Relaxed surfaces of RhBi (P63/mmc)

Miller indices refer to the conventional cell with roughly a = 4.1 Å, c = 5.7 Å. A slab's termination, or an adsorbate's site, needn't be the most stable one. Unless it was free, the lattice is the bulk crystal's, which may come from another functional.

A (10-11) slab (20 Bi and 20 Rh atoms), relaxed in r2SCAN+rVV10:
40
Lattice="7.0019 0 0 -2.4131 7.8589 0 0 0 29.5331" pbc="T T F"
Bi 3.253 3.136 8.195
Bi 2.014 7.228 8.237
Bi -1.288 5.866 8.669
Rh 2.184 0.682 8.944
Bi -0.12 2.37 8.875
Rh 1.145 4.759 8.882
Rh 4.202 7.75 9.623
Rh 4.5 1.72 10.167
Rh 3.511 5.04 10.214
Bi 1.02 4.561 11.499
Rh -1.264 6.119 11.546
Bi 2.351 0.721 11.569
Rh -0.098 1.971 11.707
Bi 3.209 7.361 11.992
Bi 4.697 3.581 12.086
Rh 2.204 2.891 13.267
Rh 0.952 6.636 13.323
Bi -1.445 6.021 14.396
Bi -0.117 2.116 14.509
Rh 3.262 7.51 14.713
Rh 4.472 3.464 14.82
Bi 3.262 1 15.024
Bi 2.177 4.953 15.137
Rh -0.22 4.339 16.21
Rh 0.941 0.225 16.266
Bi 3.037 7.394 17.447
Bi 4.525 3.613 17.541
Rh 3.243 1.145 17.826
Bi 0.794 2.394 17.964
Rh 1.996 4.855 17.987
Bi -0.288 6.413 18.034
Rh 4.222 5.934 19.319
Rh 5.647 1.396 19.366
Rh 3.532 3.224 19.91
Rh 0.96 2.434 20.589
Bi 3.265 0.745 20.658
Rh -0.413 6.216 20.651
Bi 2.02 5.108 20.864
Bi 5.719 3.746 21.296
Bi 4.481 7.839 21.338

A (10-10) slab (8 Bi and 8 Rh atoms), relaxed in r2SCAN+rVV10:
16
Lattice="4.1105 0 0 0 5.6684 0 0 0 27.5126" pbc="T T F"
Bi 0 4.251 7.324
Rh 2.055 2.873 8.574
Rh 2.055 5.63 8.574
Bi 0 1.417 9.527
Bi 2.055 4.251 10.85
Rh 0 0.018 11.977
Rh 0 2.816 11.977
Bi 2.055 1.417 13.183
Bi 0 4.251 14.33
Rh 2.055 2.852 15.536
Rh 2.055 5.65 15.536
Bi 0 1.417 16.663
Bi 2.055 4.251 17.985
Rh 0 0.039 18.939
Rh 0 2.795 18.939
Bi 2.055 1.417 20.189

A (10-12) slab (14 Bi and 14 Rh atoms), relaxed in r2SCAN+rVV10:
28
Lattice="4.1105 0 0 0 9.1005 0 0 0 28.5027" pbc="T T F"
Bi 2.055 8.603 7.086
Bi 2.055 3.221 7.704
Rh 0 1.31 7.794
Rh 2.055 5.936 7.939
Bi 0 6.323 9.505
Rh 0 3.566 9.642
Rh 2.055 8.187 9.795
Bi 0 0.84 10.325
Bi 2.055 3.443 11.544
Rh 0 5.245 12.011
Rh 2.055 0.71 12.128
Bi 2.055 7.077 12.382
Bi 0 0.707 13.945
Rh 2.055 2.511 14.251
Rh 0 7.061 14.251
Bi 0 4.315 14.558
Bi 2.055 7.046 16.121
Rh 2.055 4.312 16.375
Rh 0 8.877 16.491
Bi 2.055 1.579 16.958
Bi 0 4.182 18.177
Rh 2.055 5.936 18.708
Rh 0 1.456 18.86
Bi 0 7.799 18.998
Rh 2.055 8.186 20.564
Rh 0 3.712 20.709
Bi 2.055 1.801 20.798
Bi 2.055 5.519 21.417

A (20-23) slab (32 Bi and 32 Rh atoms), relaxed in r2SCAN+rVV10 with the first 26 atoms held:
64
Lattice="8.221 0 0 2.0553 15.5747 0 0 0 24.8246" pbc="T T F"
Rh 2.055 8.63 10.469
Rh 6.166 8.63 10.469
Bi 4.111 10.475 10.577
Bi 8.221 10.475 10.577
Rh 4.111 4.126 11.117
Rh 8.221 4.126 11.117
Bi 2.055 13.352 11.657
Bi 6.166 13.352 11.657
Rh 4.111 15.197 11.765
Rh 8.221 15.197 11.765
Bi 4.111 1.467 11.872
Bi 8.221 1.467 11.872
Rh 2.055 10.693 12.412
Rh 6.166 10.693 12.412
Bi 2.055 4.344 12.952
Bi 6.166 4.344 12.952
Rh 4.111 6.189 13.06
Rh 8.221 6.189 13.06
Bi 2.055 8.034 13.168
Bi 6.166 8.034 13.168
Rh 2.055 1.685 13.708
Rh 6.166 1.685 13.708
Bi 4.111 10.911 14.248
Bi 8.221 10.911 14.248
Rh 2.055 12.756 14.356
Rh 6.166 12.756 14.356
Bi 2.054 8.759 7.632
Bi 6.168 12.379 7.691
Bi 6.17 9.082 7.76
Bi 2.062 12.774 7.818
Rh 3.835 10.755 8.019
Rh 8.5 10.764 8.019
Rh 6.178 6.484 8.746
Rh 2.042 6.377 8.807
Bi 2.296 0.203 8.871
Bi 5.935 0.193 8.852
Bi 1.997 3.765 9.124
Bi 6.217 3.847 9.116
Rh 8.195 1.965 9.303
Rh 4.128 2.097 9.313
Rh 2.061 14.782 9.535
Rh 4.388 13.103 9.674
Rh 7.949 13.111 9.675
Bi 4.116 6.752 10.385
Bi 8.215 6.766 10.4
Bi 4.105 14.634 14.44
Bi 8.227 14.62 14.424
Rh 3.833 8.282 15.15
Rh 8.493 8.275 15.15
Rh 6.16 6.603 15.29
Rh 2.038 3.714 15.512
Rh 6.192 3.847 15.522
Bi 4.168 2.046 15.701
Bi 8.17 1.964 15.709
Bi 3.87 5.608 15.954
Bi 8.452 5.618 15.973
Rh 6.179 15.009 16.018
Rh 2.043 14.902 16.079
Rh 4.386 10.63 16.806
Rh 7.942 10.621 16.806
Bi 6.159 8.612 17.007
Bi 2.053 9.007 17.133
Bi 2.051 12.304 17.064
Bi 6.167 12.627 17.192

A (31-40) slab (22 Bi and 22 Rh atoms), relaxed in r2SCAN+rVV10:
44
Lattice="5.6684 0 0 0 14.8206 0 0 0 25.6495" pbc="T T F"
Bi 4.251 14.173 7.33
Bi 4.251 3.29 8.242
Rh 0.003 12.057 8.246
Rh 2.831 12.057 8.246
Bi 1.417 9.746 8.431
Rh 2.851 1.025 9.029
Rh 5.651 1.025 9.029
Bi 4.251 7.308 9.087
Bi 1.417 13.661 9.743
Rh 2.858 5.017 9.888
Rh 5.645 5.017 9.888
Bi 4.251 11.394 10.333
Bi 1.417 2.806 10.474
Rh 2.841 9.088 10.759
Rh 5.661 9.088 10.759
Bi 4.251 0.518 11.253
Bi 1.417 6.83 11.28
Rh 2.849 13.069 12.036
Rh 5.653 13.069 12.036
Bi 4.251 4.535 12.097
Bi 1.417 10.751 12.53
Rh 0 2.28 12.825
Rh 2.834 2.28 12.825
Bi 4.251 8.63 13.119
Bi 1.417 0.025 13.553
Rh 0.015 6.312 13.614
Rh 2.819 6.312 13.614
Bi 1.417 4.043 14.397
Bi 4.251 12.551 14.369
Rh 0.007 10.293 14.891
Rh 2.827 10.293 14.891
Bi 4.251 1.755 15.176
Bi 1.417 7.987 15.316
Rh 0.024 14.363 15.762
Rh 2.81 14.363 15.762
Bi 4.251 5.72 15.907
Rh 0.017 3.535 16.621
Rh 2.817 3.535 16.621
Bi 1.417 12.073 16.563
Bi 4.251 9.635 17.219
Bi 1.417 1.27 17.407
Rh 2.837 7.324 17.404
Rh 5.666 7.324 17.404
Bi 1.417 5.208 18.32

A (11-23) slab (32 Bi and 32 Rh atoms), relaxed in r2SCAN+rVV10 with the first 22 atoms held:
64
Lattice="9.1005 0 0 3.5306 13.1046 0 0 0 25.5878" pbc="T T F"
Bi 5.342 3.56 11.055
Bi 11.657 10.112 11.055
Rh 3.531 1.501 11.403
Rh 9.846 8.053 11.403
Bi 8.035 5.994 11.751
Bi 5.25 12.546 11.751
Rh 5.296 6.119 12.098
Rh 11.612 12.671 12.098
Bi 2.557 6.244 12.446
Bi 8.872 12.796 12.446
Rh 9.846 4.185 12.794
Rh 7.061 10.737 12.794
Bi 8.035 2.126 13.142
Bi 5.25 8.678 13.142
Rh 5.296 2.251 13.489
Rh 2.511 8.803 13.489
Bi 2.557 2.376 13.837
Bi 8.872 8.928 13.837
Rh 0.746 0.317 14.185
Rh 7.061 6.869 14.185
Bi 5.25 4.81 14.533
Bi 11.566 11.363 14.533
Bi 3.716 4.116 7.544
Bi 10.746 10.763 7.521
Bi 7.733 4.674 8.023
Bi 5.509 10.977 7.965
Rh 8.154 11.185 8.102
Rh 10.352 4.742 8.386
Rh 5.868 2.828 8.638
Rh 3.511 9.135 8.74
Bi 4.327 0.624 8.869
Bi 10.807 7.246 8.933
Rh 3.393 11.848 9.221
Rh 8.141 7.008 9.312
Rh 1.69 0.716 9.428
Bi 7.894 1.094 9.449
Bi 5.426 7.335 9.583
Rh 3.563 5.349 9.996
Rh 9.793 11.967 10.076
Bi 7.997 9.713 10.273
Bi 1.686 3.222 10.422
Rh 8.062 3.524 10.602
Rh 5.313 10.014 10.647
Rh 2.494 4.908 14.941
Rh 8.845 11.398 14.986
Bi 6.121 11.7 15.165
Bi 8.91 5.209 15.315
Rh 7.114 2.955 15.512
Rh 4.244 9.573 15.592
Bi 2.381 7.587 16.005
Bi 5.483 0.723 16.139
Rh 2.587 1.102 16.16
Rh 8.767 7.914 16.276
Rh 4.414 3.074 16.366
Bi 9.049 1.193 16.718
Bi 6.1 7.676 16.654
Rh 4.296 5.787 16.848
Rh 11.04 12.094 16.95
Rh 6.555 10.18 17.202
Rh 8.754 3.737 17.486
Bi 2.298 3.945 17.623
Bi 9.175 10.248 17.565
Bi 4.091 10.806 18.044
Bi 6.161 4.159 18.067

A (21-31) slab (32 Bi and 32 Rh atoms), relaxed in r2SCAN+rVV10:
64
Lattice="9.1005 0 0 -1.4914 13.9242 0 0 0 24.9328" pbc="T T F"
Bi 3.583 5.383 7.685
Bi 7.276 11.004 7.749
Bi 3.153 11.98 7.769
Bi 7.36 4.574 7.997
Rh 0.908 4.875 8.139
Rh 0.566 12.071 8.328
Rh 2.112 9.681 8.74
Bi 6.979 1.055 8.815
Rh 2.964 3.038 8.834
Bi 1.723 0.72 8.903
Bi 6.433 7.795 9.021
Bi 0.972 7.242 9.231
Rh 4.359 0.4 9.327
Rh 3.748 7.523 9.366
Rh 7.255 13.054 9.368
Rh 5.385 5.233 9.797
Rh 4.724 12.382 9.96
Rh 7.357 3.33 10.42
Rh 6.648 10.357 10.385
Bi 0.289 10.56 10.439
Bi 0.961 3.743 10.459
Bi 3.92 9.927 10.645
Bi 4.696 2.756 10.774
Rh -0.027 1.271 11.13
Rh -0.848 8.138 11.101
Rh 0.258 13.084 11.495
Bi 3.768 6.384 11.736
Rh 1.017 6.11 11.809
Bi 2.993 13.374 11.809
Bi 7.301 5.705 11.86
Bi 6.611 12.663 11.968
Rh 2.817 3.915 12.425
Rh 2.007 10.924 12.507
Bi 7.314 2.177 12.965
Bi 1.831 1.466 13.124
Rh 3.807 8.729 13.124
Bi 6.624 9.135 13.073
Bi 1.056 8.456 13.196
Rh 4.566 1.755 13.438
Rh 5.672 6.702 13.832
Rh 4.851 13.569 13.803
Bi 0.128 12.084 14.159
Bi 0.904 4.913 14.288
Bi 4.535 4.279 14.494
Rh 7.277 4.482 14.548
Bi 3.863 11.096 14.474
Rh 6.568 11.509 14.513
Rh 0.101 2.458 14.973
Rh -0.561 9.606 15.136
Rh 1.956 0.516 15.605
Rh 6.67 1.785 15.565
Rh 1.076 7.316 15.567
Bi 3.852 7.597 15.702
Bi 7.492 7.045 15.912
Bi 4.592 0.195 16.03
Rh 1.86 11.802 16.098
Bi 6.946 13.784 16.118
Rh 2.712 5.159 16.193
Rh 4.259 2.769 16.605
Rh 3.916 9.964 16.794
Bi 6.565 10.266 16.936
Bi 1.671 2.859 17.164
Bi 6.649 3.836 17.184
Bi 1.242 9.457 17.248

A (21-30) slab (16 Bi and 16 Rh atoms), relaxed in r2SCAN+rVV10:
32
Lattice="5.6684 0 0 0 10.8754 0 0 0 24.7753" pbc="T T F"
Bi 4.251 10.005 7.259
Bi 1.417 5.507 8.028
Rh 0.002 7.822 8.013
Rh 2.832 7.822 8.013
Bi 4.251 2.995 8.489
Rh 2.848 0.665 9.075
Rh 5.654 0.665 9.075
Bi 1.417 9.3 9.635
Bi 4.251 6.967 10.027
Rh 2.838 4.636 10.287
Rh 5.664 4.636 10.287
Bi 1.417 2.339 10.639
Bi 4.251 10.838 11.245
Rh 2.853 8.503 11.869
Rh 5.649 8.503 11.869
Bi 1.417 6.155 12.19
Bi 4.251 3.943 12.586
Rh 0.019 1.596 12.906
Rh 2.815 1.596 12.906
Bi 1.417 10.136 13.53
Bi 4.251 7.759 14.137
Rh 0.004 5.463 14.488
Rh 2.83 5.463 14.488
Bi 1.417 3.131 14.748
Bi 4.251 0.798 15.14
Rh 0.014 9.434 15.7
Rh 2.82 9.434 15.7
Bi 1.417 7.103 16.286
Bi 4.251 4.591 16.747
Rh 2.837 2.276 16.762
Rh 5.666 2.276 16.762
Bi 1.417 0.094 17.516

A (21-34) slab (22 Bi and 22 Rh atoms), relaxed in r2SCAN+rVV10 with the first 18 atoms held:
44
Lattice="9.1005 0 0 3.5306 9.3408 0 0 0 25.1931" pbc="T T F"
Bi 5.342 4.09 10.482
Bi 8.035 6.6 10.808
Rh 3.531 2.105 11.133
Rh 5.296 6.776 11.133
Bi 11.657 6.951 11.458
Bi 1.72 0.121 11.783
Rh 8.081 0.296 12.109
Rh 9.846 4.967 12.109
Bi 5.342 0.472 12.434
Bi 8.035 2.983 12.759
Rh 5.296 3.158 13.084
Rh 7.061 7.828 13.084
Bi 2.557 3.333 13.41
Bi 5.25 5.844 13.735
Rh 0.746 1.349 14.06
Rh 2.511 6.019 14.06
Bi 8.872 6.195 14.385
Bi 11.566 8.706 14.711
Bi 7.71 4.8 7.535
Bi 10.776 7.167 7.895
Bi 5.419 7.142 7.98
Rh 6.127 2.795 8.396
Rh 8.1 7.4 8.358
Bi 4.336 0.782 8.675
Rh 1.724 1.091 9.315
Rh 3.473 5.631 9.292
Bi 8.053 1.378 9.421
Rh 3.562 8.354 9.422
Bi 1.687 3.735 9.722
Rh 8.128 3.977 10.138
Rh 9.835 8.665 10.161
Rh 8.794 8.954 14.95
Rh 7.008 4.255 15.167
Bi 6.049 9.297 15.513
Bi 5.124 2.313 15.767
Rh 4.396 7.092 15.899
Rh 2.388 2.69 15.969
Rh 7.148 7.049 16.214
Bi 8.812 2.533 16.455
Bi 2.664 5.252 16.75
Rh 6.981 0.628 16.771
Rh 9.118 5.212 16.821
Bi 6.004 5.183 17.576
Bi 9.18 7.834 17.719

A (11-20) slab (14 Bi and 14 Rh atoms), relaxed in r2SCAN+rVV10:
28
Lattice="5.6684 0 0 0 7.1196 0 0 0 26.7915" pbc="T T F"
Bi 4.251 2.285 7.121
Bi 1.417 4.834 7.121
Rh 0 0 7.513
Rh 2.834 0 7.513
Rh 0 3.56 9.175
Rh 2.834 3.56 9.175
Bi 1.417 1.216 9.341
Bi 4.251 5.904 9.341
Bi 4.251 2.396 11.298
Bi 1.417 4.724 11.298
Rh 0 0 11.401
Rh 2.834 0 11.401
Bi 1.417 1.212 13.396
Rh 0 3.56 13.396
Rh 2.834 3.56 13.396
Bi 4.251 5.908 13.396
Rh 0 0 15.391
Rh 2.834 0 15.391
Bi 4.251 2.396 15.494
Bi 1.417 4.724 15.494
Bi 1.417 1.216 17.451
Bi 4.251 5.904 17.451
Rh 0 3.56 17.617
Rh 2.834 3.56 17.617
Rh 0 0 19.279
Rh 2.834 0 19.279
Bi 4.251 2.285 19.671
Bi 1.417 4.834 19.671
